Relaxed structures: P63/mmc Zr(10-10) on Fm-3m Cu(100)

4 cells of Zr(10-10) on 10 of Cu(100), with [0001] along [011]; the film is strained by −1.8% and −2.5% in the plane and +2.2% along its normal. The learned potential PET-MAD placed the film on the substrate, for up to three pairs of terminations. DFT then relaxed up to 6 Å on each side of the interface, with the rest of the substrate held and the rest of the film rigid, and the same atoms of each slab alone.

The interface (Cu70Zr40), relaxed in r2SCAN+rVV10:
110
Lattice="5.0479 0 0 0 12.6197 0 0 0 38.4" pbc="T T F"
Cu 0 2.523 6.868
Cu 2.524 2.523 6.868
Cu 0 5.047 6.868
Cu 2.524 5.047 6.868
Cu 0 7.571 6.868
Cu 2.524 7.571 6.868
Cu 0 10.095 6.868
Cu 2.524 10.095 6.868
Cu 0 12.618 6.868
Cu 2.524 12.618 6.868
Cu 1.261 1.261 8.586
Cu 3.785 1.261 8.586
Cu 1.261 3.784 8.586
Cu 3.785 3.784 8.586
Cu 1.261 6.308 8.586
Cu 3.785 6.308 8.586
Cu 1.261 8.832 8.586
Cu 3.785 8.832 8.586
Cu 1.261 11.356 8.586
Cu 3.785 11.356 8.586
Cu 0.001 0.001 10.364
Cu 2.525 0.001 10.364
Cu 0.001 2.525 10.364
Cu 2.525 2.525 10.364
Cu 0.001 5.049 10.364
Cu 2.525 5.049 10.364
Cu 0.001 7.573 10.364
Cu 2.525 7.573 10.364
Cu 0.001 10.097 10.364
Cu 2.525 10.097 10.364
Cu 1.262 1.262 12.118
Cu 3.786 1.262 12.118
Cu 1.262 3.786 12.118
Cu 3.786 3.786 12.118
Cu 1.262 6.31 12.118
Cu 3.786 6.31 12.118
Cu 1.262 8.834 12.118
Cu 3.786 8.834 12.118
Cu 1.262 11.358 12.118
Cu 3.786 11.358 12.118
Cu 0.014 2.506 13.871
Cu 2.509 2.506 13.871
Cu 0.013 5.063 13.869
Cu 2.51 5.063 13.869
Cu 0.005 7.592 13.898
Cu 2.518 7.592 13.898
Cu 0.001 10.097 13.917
Cu 2.522 10.098 13.917
Cu 0.006 12.602 13.904
Cu 2.517 12.602 13.904
Cu 3.785 3.782 15.539
Cu 3.785 1.253 15.623
Cu 1.261 3.783 15.635
Cu 3.785 6.323 15.612
Cu 1.261 1.258 15.685
Cu 1.261 6.316 15.668
Cu 1.261 8.836 15.714
Cu 3.785 8.836 15.702
Cu 1.261 11.356 15.722
Cu 3.785 11.359 15.706
Cu 2.588 2.578 17.382
Cu 4.981 2.579 17.382
Cu 2.588 5.001 17.36
Cu 4.983 5.001 17.36
Cu 2.552 0.063 17.488
Cu 5.018 0.063 17.488
Cu 2.549 7.508 17.476
Cu 5.022 7.509 17.475
Cu 2.537 10.094 17.519
Cu 5.033 10.094 17.519
Zr 1.26 2.032 19.538
Zr 1.261 5.572 19.508
Zr 1.261 8.591 19.601
Zr 1.261 11.633 19.615
Zr 3.784 0.813 20.024
Zr 3.783 3.863 19.953
Zr 3.784 6.954 20.061
Zr 3.784 10.207 20.12
Zr 1.258 3.741 22.14
Zr 1.259 0.559 22.238
Zr 1.259 6.908 22.233
Zr 1.258 10.05 22.263
Zr 3.782 2.21 23.044
Zr 3.782 5.329 23.052
Zr 3.782 8.492 23.07
Zr 3.782 11.667 23.076
Zr 1.258 2.149 24.966
Zr 1.258 5.304 24.966
Zr 1.258 8.459 24.966
Zr 1.258 11.614 24.966
Zr 3.782 0.577 26.02
Zr 3.782 3.732 26.02
Zr 3.782 6.887 26.02
Zr 3.782 10.042 26.02
Zr 1.255 0.573 27.802
Zr 1.255 3.728 27.802
Zr 1.255 6.883 27.802
Zr 1.255 10.037 27.802
Zr 3.779 2.152 28.869
Zr 3.779 5.307 28.869
Zr 3.779 8.462 28.869
Zr 3.779 11.617 28.869
Zr 1.26 2.142 30.607
Zr 1.26 5.297 30.607
Zr 1.26 8.452 30.607
Zr 1.26 11.607 30.607
Zr 3.782 0.571 31.642
Zr 3.782 3.726 31.642
Zr 3.782 6.881 31.642
Zr 3.782 10.036 31.642

The strained slab of P63/mmc Zr(10-10) alone (Zr40), relaxed in r2SCAN+rVV10:
40
Lattice="5.0479 0 0 0 12.6197 0 0 0 25.6" pbc="T T F"
Zr 1.25 2.163 6.682
Zr 1.25 5.319 6.682
Zr 1.25 8.472 6.683
Zr 1.25 11.629 6.682
Zr 3.771 0.587 7.65
Zr 3.773 3.742 7.65
Zr 3.772 6.897 7.65
Zr 3.773 10.052 7.65
Zr 1.245 0.584 9.438
Zr 1.246 3.739 9.438
Zr 1.245 6.894 9.438
Zr 1.246 10.049 9.438
Zr 3.768 2.164 10.51
Zr 3.768 5.319 10.51
Zr 3.768 8.474 10.51
Zr 3.768 11.628 10.51
Zr 1.245 2.16 12.28
Zr 1.245 5.315 12.28
Zr 1.245 8.47 12.28
Zr 1.245 11.624 12.28
Zr 3.769 0.588 13.334
Zr 3.769 3.743 13.334
Zr 3.769 6.898 13.334
Zr 3.769 10.053 13.334
Zr 1.242 0.583 15.116
Zr 1.242 3.738 15.116
Zr 1.242 6.893 15.116
Zr 1.242 10.048 15.116
Zr 3.766 2.163 16.183
Zr 3.766 5.317 16.183
Zr 3.766 8.473 16.183
Zr 3.766 11.627 16.183
Zr 1.247 2.153 17.921
Zr 1.247 5.308 17.921
Zr 1.247 8.463 17.921
Zr 1.247 11.618 17.921
Zr 3.769 0.582 18.956
Zr 3.769 3.737 18.956
Zr 3.769 6.891 18.956
Zr 3.769 10.046 18.956
